Relaxed structures from a DFT study of these cases:
- the reaction Al(HCOO)* + F* + HCOOH(g) → Al(HCOO)2* + HF(g) at the added Al atom (originally bonded to 5 F) on α-AlF3(01-12) with one added AlF3 unit
- the reaction Al(HCOO)2* + F* → AlF(HCOO)2(g) at the added Al atom (originally bonded to 5 F) on α-AlF3(01-12) with one added AlF3 unit
- the reaction Al* + 3 F* → AlF3(g) at the added Al atom (originally bonded to 5 F) on α-AlF3(01-12) with one added AlF3 unit
- the reaction Al* + 3 F* + 2 HCOOH(g) → AlF(HCOO)2(g) + 2 HF(g) at the added Al atom (originally bonded to 5 F) on α-AlF3(01-12) with one added AlF3 unit
- the etch reaction AlF3(s) + 2 HCOOH(g) → AlF(HCOO)2(g) + 2 HF(g) of bulk AlF3 (R-3c)
- the added Al atom (originally bonded to 5 F) carrying 1 HCOO (the surface has 1 F fewer) on α-AlF3(01-12) with one added AlF3 unit
- the added Al atom (originally bonded to 5 F) carrying 2 HCOO (the surface has 2 F fewer) on α-AlF3(01-12) with one added AlF3 unit

They can include metastable forms and reference structures, such as a clean host or a free molecule. Learned potentials proposed many of the starting structures, and made any amorphous part.

A slab (Al49C2F145H2O4), relaxed in r2SCAN+rVV10 with the first 56 atoms held:
202
Lattice="13.872 0 0 0.5614 13.8607 0 0 0 32.5" pbc="T T F"
F 6.68 0.451 6
F 13.616 0.451 6.001
F 3.353 3.916 6
F 10.285 3.914 6.001
F 6.958 7.379 6.001
F 13.898 7.383 6
F 3.633 10.847 6
F 10.57 10.849 6.001
F 1.965 0.369 7.363
F 8.901 0.369 7.363
F 3.991 1.794 7.396
F 10.927 1.794 7.397
F 5.574 3.834 7.363
F 12.509 3.834 7.362
F 0.663 5.26 7.395
F 7.6 5.259 7.396
F 2.246 7.3 7.363
F 9.181 7.299 7.362
F 4.272 8.725 7.396
F 11.207 8.725 7.395
F 5.854 10.765 7.363
F 12.791 10.765 7.363
F 0.944 12.19 7.396
F 7.88 12.19 7.396
Al 0.153 0.141 7.579
Al 7.089 0.141 7.579
Al 3.762 3.606 7.579
Al 10.697 3.606 7.58
Al 0.434 7.072 7.579
Al 7.37 7.071 7.579
Al 4.042 10.536 7.579
Al 10.978 10.537 7.579
Al 3.605 0.18 7.966
Al 10.541 0.18 7.967
Al 0.277 3.646 7.966
Al 7.214 3.645 7.967
Al 3.886 7.111 7.966
Al 10.822 7.111 7.965
Al 0.559 10.576 7.966
Al 7.494 10.576 7.966
F 6.93 1.913 8.076
F 13.866 1.913 8.076
F 2.002 3.298 8.083
F 8.938 3.297 8.086
F 3.603 5.378 8.076
F 10.539 5.378 8.075
F 5.611 6.763 8.085
F 12.546 6.763 8.082
F 7.211 8.843 8.075
F 14.147 8.843 8.077
F 2.283 10.227 8.084
F 9.219 10.228 8.083
F 3.883 12.308 8.076
F 10.819 12.308 8.077
F 5.891 13.693 8.084
F 12.827 13.693 8.084
F 11.076 3.343 9.42
F 0.812 6.8 9.415
F 7.748 6.807 9.425
F 4.421 10.254 9.417
F 11.353 10.271 9.423
F 8.04 13.731 9.416
F 4.123 3.355 9.457
F 1.071 13.756 9.463
F 3.283 0.617 9.601
F 10.25 0.611 9.618
F 6.91 4.071 9.617
F 13.849 4.065 9.613
F 3.571 7.521 9.619
F 10.5 7.539 9.612
F 7.179 10.999 9.615
F 14.116 10.996 9.616
F 5.469 0.596 10.841
F 4.566 12.394 10.827
F 0.671 2.012 10.937
F 7.622 2.016 10.876
F 2.135 4.058 10.945
F 9.072 4.078 10.881
F 4.272 5.473 10.93
F 11.209 5.491 10.878
F 5.734 7.526 10.874
F 12.665 7.535 10.866
F 0.941 8.94 10.869
F 7.879 8.949 10.888
F 2.409 10.983 10.876
F 9.343 10.997 10.88
F 11.494 12.415 10.88
F 12.404 0.606 10.956
Al 7.214 0.28 11.128
Al 10.816 3.747 11.135
Al 0.547 7.207 11.125
Al 7.483 7.207 11.141
Al 4.16 10.667 11.129
Al 11.097 10.679 11.139
Al 0.285 0.269 11.229
Al 3.891 3.729 11.215
Al 3.754 0.263 11.301
Al 0.41 3.746 11.337
Al 10.953 7.219 11.345
Al 7.629 10.68 11.349
Al 10.682 0.286 11.356
Al 7.36 3.745 11.355
Al 4.02 7.205 11.355
Al 0.694 10.668 11.352
F 3.507 2.009 11.622
F 10.419 2.054 11.615
F 5.623 3.398 11.614
F 12.527 3.427 11.596
F 7.103 5.509 11.619
F 14.024 5.514 11.595
F 2.261 6.891 11.613
F 9.202 6.893 11.615
F 3.773 8.973 11.611
F 10.703 8.98 11.613
F 12.809 10.345 11.611
F 5.876 10.354 11.614
F 7.38 12.444 11.611
F 14.319 12.417 11.632
F 2.582 13.78 11.6
F 9.486 13.816 11.602
F 6.903 0.747 12.87
F 10.548 4.23 12.88
F 7.173 7.677 12.88
F 14.09 7.654 12.864
F 3.854 11.147 12.87
F 10.785 11.143 12.878
F 0.061 0.683 12.981
F 3.647 4.149 12.963
F 4.775 13.759 12.99
F 11.024 0.001 13.071
F 0.72 3.53 13.066
F 7.785 3.474 13.067
F 4.424 6.965 13.07
F 11.338 6.957 13.07
F 1.083 10.342 13.062
F 8.013 10.414 13.074
F 4.325 2.072 14.234
F 2.204 0.66 14.306
F 1.247 12.472 14.328
F 9.057 0.651 14.448
F 11.213 2.167 14.375
F 5.783 4.128 14.381
F 7.892 5.628 14.415
F 2.379 7.572 14.368
F 9.32 7.6 14.432
F 4.545 9.083 14.43
F 11.471 9.088 14.428
F 12.937 11.033 14.418
F 5.997 11.053 14.422
F 8.153 12.552 14.411
Al 7.321 0.431 14.518
Al 10.904 3.889 14.532
F 0.916 5.612 14.511
Al 0.643 7.366 14.506
Al 7.575 7.356 14.53
Al 4.258 10.82 14.518
Al 11.194 10.831 14.528
F 12.657 4.142 14.613
Al 0.457 0.347 14.736
Al 3.923 0.39 14.724
Al 4.066 3.818 14.698
Al 10.841 0.409 14.899
Al 0.562 3.836 14.857
Al 7.494 3.877 14.911
Al 4.144 7.315 14.896
Al 11.079 7.347 14.907
Al 0.837 10.802 14.895
Al 7.766 10.804 14.909
F 12.59 0.065 15.028
F 2.305 3.483 14.978
F 5.682 0.088 15.093
F 0.204 2.11 15.096
F 7.171 2.068 15.131
F 9.294 3.548 15.105
F 3.815 5.544 15.089
F 10.754 5.547 15.116
F 5.952 7.028 15.115
F 12.887 7.034 15.092
F 0.526 8.992 15.133
F 7.443 9.007 15.132
F 2.648 10.497 15.115
F 9.563 10.496 15.099
F 4.142 12.497 15.131
F 11.055 12.466 15.151
F 3.655 0.926 16.391
F 4.273 3.321 16.407
O 0.893 0.049 16.468
F 10.583 0.871 16.481
F 7.254 4.295 16.501
F 3.797 7.733 16.474
F 10.821 7.736 16.505
F 0.541 11.161 16.495
F 7.469 11.229 16.491
O 0.396 4.282 16.631
Al 3.286 2.287 17.558
C 1.083 0.348 17.666
C 1.133 4.338 17.656
O 2.22 3.756 17.822
O 1.829 1.266 18.085
H 1.119 13.612 18.42
H 0.774 4.973 18.473
F 4.331 2.104 18.806

A slab (Al49C2F145H2O4), relaxed in r2SCAN+rVV10 with the first 56 atoms held:
202
Lattice="13.872 0 0 0.5614 13.8607 0 0 0 32.5" pbc="T T F"
F 6.68 0.451 6
F 13.616 0.451 6.001
F 3.353 3.916 6
F 10.285 3.914 6.001
F 6.958 7.379 6.001
F 13.898 7.383 6
F 3.633 10.847 6
F 10.57 10.849 6.001
F 1.965 0.369 7.363
F 8.901 0.369 7.363
F 3.991 1.794 7.396
F 10.927 1.794 7.397
F 5.574 3.834 7.363
F 12.509 3.834 7.362
F 0.663 5.26 7.395
F 7.6 5.259 7.396
F 2.246 7.3 7.363
F 9.181 7.299 7.362
F 4.272 8.725 7.396
F 11.207 8.725 7.395
F 5.854 10.765 7.363
F 12.791 10.765 7.363
F 0.944 12.19 7.396
F 7.88 12.19 7.396
Al 0.153 0.141 7.579
Al 7.089 0.141 7.579
Al 3.762 3.606 7.579
Al 10.697 3.606 7.58
Al 0.434 7.072 7.579
Al 7.37 7.071 7.579
Al 4.042 10.536 7.579
Al 10.978 10.537 7.579
Al 3.605 0.18 7.966
Al 10.541 0.18 7.967
Al 0.277 3.646 7.966
Al 7.214 3.645 7.967
Al 3.886 7.111 7.966
Al 10.822 7.111 7.965
Al 0.559 10.576 7.966
Al 7.494 10.576 7.966
F 6.93 1.913 8.076
F 13.866 1.913 8.076
F 2.002 3.298 8.083
F 8.938 3.297 8.086
F 3.603 5.378 8.076
F 10.539 5.378 8.075
F 5.611 6.763 8.085
F 12.546 6.763 8.082
F 7.211 8.843 8.075
F 14.147 8.843 8.077
F 2.283 10.227 8.084
F 9.219 10.228 8.083
F 3.883 12.308 8.076
F 10.819 12.308 8.077
F 5.891 13.693 8.084
F 12.827 13.693 8.084
F 11.081 3.343 9.422
F 0.809 6.799 9.418
F 7.751 6.806 9.422
F 4.42 10.259 9.417
F 11.352 10.271 9.422
F 8.036 13.732 9.418
F 4.125 3.357 9.455
F 1.071 13.755 9.458
F 3.295 0.602 9.612
F 10.247 0.612 9.618
F 6.912 4.075 9.615
F 13.841 4.068 9.61
F 3.567 7.519 9.616
F 10.504 7.539 9.613
F 7.176 11.001 9.613
F 14.113 10.991 9.615
F 5.466 0.596 10.86
F 12.4 0.605 10.947
F 0.672 2.013 10.935
F 7.622 2.018 10.869
F 2.135 4.061 10.931
F 9.078 4.081 10.881
F 4.272 5.473 10.934
F 11.214 5.491 10.88
F 5.734 7.525 10.863
F 12.667 7.535 10.876
F 0.937 8.935 10.878
F 7.881 8.95 10.88
F 2.404 10.981 10.873
F 9.341 10.998 10.874
F 4.567 12.396 10.855
F 11.491 12.417 10.882
Al 7.211 0.282 11.132
Al 10.821 3.748 11.135
Al 0.548 7.203 11.129
Al 7.483 7.208 11.136
Al 4.157 10.669 11.131
Al 11.093 10.68 11.137
Al 0.282 0.266 11.219
Al 3.893 3.727 11.213
Al 3.754 0.263 11.341
Al 0.414 3.746 11.322
Al 7.363 3.746 11.349
Al 4.021 7.207 11.349
Al 10.953 7.22 11.347
Al 7.626 10.68 11.347
Al 10.679 0.287 11.355
Al 0.691 10.666 11.35
F 3.5 2.015 11.623
F 10.423 2.056 11.616
F 5.625 3.4 11.612
F 12.535 3.425 11.601
F 7.105 5.51 11.616
F 14.025 5.509 11.593
F 2.262 6.887 11.613
F 9.202 6.893 11.614
F 3.77 8.973 11.602
F 10.7 8.981 11.613
F 5.875 10.349 11.612
F 12.804 10.345 11.609
F 7.382 12.443 11.613
F 14.313 12.415 11.626
F 2.573 13.782 11.605
F 9.485 13.819 11.602
F 6.908 0.756 12.871
F 10.573 4.229 12.885
F 14.096 7.618 12.882
F 7.168 7.686 12.87
F 3.843 11.134 12.869
F 10.775 11.144 12.875
F 0.036 0.686 12.967
F 3.626 4.138 12.96
F 4.752 13.797 13.04
F 11.017 0.007 13.074
F 7.81 3.472 13.054
F 0.739 3.553 13.062
F 4.425 6.984 13.063
F 11.338 6.959 13.072
F 1.073 10.325 13.057
F 8.015 10.411 13.069
F 2.174 0.65 14.317
F 4.314 2.092 14.303
F 5.799 4.163 14.301
F 1.219 12.46 14.293
F 11.219 2.168 14.38
F 7.908 5.639 14.391
F 2.37 7.569 14.381
F 9.32 7.612 14.417
F 4.538 9.085 14.441
F 11.464 9.09 14.436
F 5.995 11.043 14.408
F 12.925 11.031 14.399
F 8.149 12.556 14.402
Al 7.304 0.438 14.521
F 9.048 0.654 14.468
Al 10.907 3.889 14.54
Al 0.636 7.364 14.533
Al 7.576 7.364 14.517
Al 4.249 10.824 14.518
Al 11.185 10.833 14.525
F 0.903 5.601 14.635
Al 0.445 0.332 14.706
Al 4.082 3.832 14.691
F 12.672 4.134 14.683
Al 3.891 0.41 14.848
Al 0.585 3.814 14.83
Al 10.832 0.409 14.901
Al 7.49 3.892 14.883
Al 4.146 7.326 14.888
Al 11.068 7.352 14.907
Al 0.826 10.797 14.884
Al 7.757 10.812 14.901
F 12.585 0.064 15.034
F 2.322 3.508 15.035
F 3.809 5.565 15.045
F 5.689 0.094 15.119
F 0.212 2.099 15.07
F 7.166 2.09 15.121
F 9.294 3.551 15.102
F 10.755 5.548 15.112
F 5.957 7.027 15.105
F 12.873 7.036 15.102
F 0.511 8.991 15.14
F 7.442 9.01 15.129
F 2.63 10.486 15.104
F 9.555 10.502 15.098
F 4.134 12.469 15.138
F 11.052 12.468 15.153
O 4.57 3.509 16.438
O 1.459 13.801 16.448
F 3.589 0.844 16.457
F 10.59 0.873 16.487
F 7.267 4.335 16.476
F 3.823 7.709 16.481
F 10.792 7.724 16.506
F 0.509 11.161 16.479
F 7.463 11.232 16.486
F 0.492 4.062 16.637
C 1.167 0.415 17.554
C 4.15 3.425 17.594
O 0.991 1.626 17.893
Al 1.241 3.33 18.046
O 2.95 3.623 17.96
H 2.112 13.598 18.321
H 4.871 3.19 18.382
F 0.525 4.009 19.344

A slab (Al49C2F145H2O4), relaxed in r2SCAN+rVV10 with the first 56 atoms held:
202
Lattice="13.872 0 0 0.5614 13.8607 0 0 0 32.5" pbc="T T F"
F 6.68 0.451 6
F 13.616 0.451 6.001
F 3.353 3.916 6
F 10.285 3.914 6.001
F 6.958 7.379 6.001
F 13.898 7.383 6
F 3.633 10.847 6
F 10.57 10.849 6.001
F 1.965 0.369 7.363
F 8.901 0.369 7.363
F 3.991 1.794 7.396
F 10.927 1.794 7.397
F 5.574 3.834 7.363
F 12.509 3.834 7.362
F 0.663 5.26 7.395
F 7.6 5.259 7.396
F 2.246 7.3 7.363
F 9.181 7.299 7.362
F 4.272 8.725 7.396
F 11.207 8.725 7.395
F 5.854 10.765 7.363
F 12.791 10.765 7.363
F 0.944 12.19 7.396
F 7.88 12.19 7.396
Al 0.153 0.141 7.579
Al 7.089 0.141 7.579
Al 3.762 3.606 7.579
Al 10.697 3.606 7.58
Al 0.434 7.072 7.579
Al 7.37 7.071 7.579
Al 4.042 10.536 7.579
Al 10.978 10.537 7.579
Al 3.605 0.18 7.966
Al 10.541 0.18 7.967
Al 0.277 3.646 7.966
Al 7.214 3.645 7.967
Al 3.886 7.111 7.966
Al 10.822 7.111 7.965
Al 0.559 10.576 7.966
Al 7.494 10.576 7.966
F 6.93 1.913 8.076
F 13.866 1.913 8.076
F 2.002 3.298 8.083
F 8.938 3.297 8.086
F 3.603 5.378 8.076
F 10.539 5.378 8.075
F 5.611 6.763 8.085
F 12.546 6.763 8.082
F 7.211 8.843 8.075
F 14.147 8.843 8.077
F 2.283 10.227 8.084
F 9.219 10.228 8.083
F 3.883 12.308 8.076
F 10.819 12.308 8.077
F 5.891 13.693 8.084
F 12.827 13.693 8.084
F 4.142 3.331 9.416
F 11.075 3.344 9.426
F 0.807 6.795 9.418
F 7.75 6.802 9.423
F 11.355 10.268 9.417
F 8.037 13.734 9.416
F 4.402 10.283 9.457
F 1.076 13.754 9.458
F 3.287 0.601 9.61
F 10.244 0.612 9.617
F 6.899 4.072 9.615
F 13.836 4.053 9.62
F 3.57 7.533 9.613
F 10.507 7.536 9.614
F 7.193 11 9.615
F 14.126 11.014 9.606
F 5.462 0.599 10.846
F 0.944 8.937 10.846
F 12.4 0.606 10.939
F 0.667 2.012 10.938
F 7.604 2.021 10.879
F 2.126 4.057 10.873
F 9.064 4.07 10.881
F 4.271 5.472 10.862
F 11.209 5.486 10.884
F 5.739 7.522 10.872
F 12.67 7.529 10.88
F 7.902 8.943 10.877
F 2.417 10.985 10.949
F 9.355 11.005 10.881
F 4.568 12.401 10.907
F 11.494 12.417 10.876
Al 7.208 0.277 11.129
Al 3.878 3.736 11.128
Al 10.816 3.746 11.143
Al 0.552 7.204 11.133
Al 7.489 7.21 11.138
Al 11.099 10.677 11.132
Al 0.279 0.271 11.216
Al 4.177 10.665 11.217
Al 3.749 0.272 11.328
Al 7.351 3.749 11.349
Al 4.024 7.201 11.344
Al 10.956 7.215 11.349
Al 0.691 10.666 11.317
Al 10.68 0.286 11.353
Al 0.414 3.743 11.361
Al 7.642 10.674 11.352
F 3.502 2.038 11.605
F 10.421 2.052 11.616
F 5.597 3.424 11.612
F 12.529 3.431 11.624
F 7.102 5.511 11.618
F 14.034 5.51 11.61
F 2.266 6.88 11.605
F 9.205 6.886 11.616
F 3.777 8.952 11.629
F 10.704 8.978 11.612
F 5.907 10.324 11.61
F 12.809 10.339 11.579
F 7.385 12.441 11.613
F 14.31 12.416 11.619
F 2.572 13.799 11.617
F 9.483 13.822 11.603
F 6.891 0.755 12.863
F 3.564 4.2 12.864
F 10.506 4.219 12.883
F 7.176 7.676 12.878
F 14.113 7.674 12.876
F 10.842 11.144 12.881
F 4.197 0.029 13.035
F 0.031 0.69 12.967
F 0.988 10.298 13.031
F 3.945 11.099 12.963
F 11.037 0.008 13.068
F 0.807 3.511 13.083
F 7.743 3.483 13.073
F 4.418 6.873 13.051
F 11.342 6.942 13.071
F 8.074 10.4 13.06
F 1.197 12.457 14.239
F 4.58 9.012 14.297
F 6.071 11.091 14.339
F 2.178 0.689 14.357
F 9.053 0.675 14.411
F 4.288 2.153 14.428
F 11.198 2.161 14.413
F 5.724 4.115 14.404
F 7.868 5.623 14.435
F 2.392 7.578 14.375
F 9.325 7.579 14.429
F 11.483 9.082 14.383
F 8.191 12.561 14.384
Al 7.321 0.426 14.503
Al 3.983 3.901 14.507
Al 10.916 3.893 14.531
F 12.657 4.124 14.455
F 0.939 5.616 14.453
Al 0.657 7.35 14.523
Al 7.579 7.367 14.529
Al 11.185 10.814 14.54
F 12.948 11.011 14.614
Al 0.43 0.349 14.698
Al 4.358 10.758 14.71
Al 3.891 0.399 14.812
Al 0.871 10.767 14.783
Al 10.821 0.408 14.9
Al 0.552 3.848 14.923
Al 7.487 3.873 14.908
Al 4.165 7.344 14.869
Al 11.093 7.341 14.902
Al 7.771 10.817 14.896
F 2.603 10.437 14.954
F 5.683 0.091 15.089
F 12.579 0.056 15.051
F 0.242 2.077 15.112
F 7.167 2.067 15.123
F 2.374 3.551 15.107
F 9.285 3.574 15.109
F 3.851 5.537 15.122
F 10.782 5.545 15.137
F 5.961 7.024 15.118
F 12.898 7.043 15.093
F 7.452 9.015 15.134
F 9.569 10.473 15.103
F 4.081 12.531 15.088
F 11.038 12.462 15.122
F 0.536 9.003 15.182
F 1.458 13.709 16.367
F 10.521 0.82 16.485
F 0.307 4.261 16.518
F 7.168 4.258 16.497
F 3.812 7.736 16.457
F 10.827 7.783 16.484
O 4.73 10.406 16.463
F 0.807 11.318 16.463
F 7.531 11.285 16.478
O 3.723 0.912 16.551
C 4.053 10.366 17.515
Al 1.862 12.392 17.554
C 3.436 0.569 17.731
O 2.974 10.976 17.716
O 3.271 13.483 18.082
H 4.436 9.745 18.328
H 3.881 1.176 18.528
F 0.836 12.525 18.825
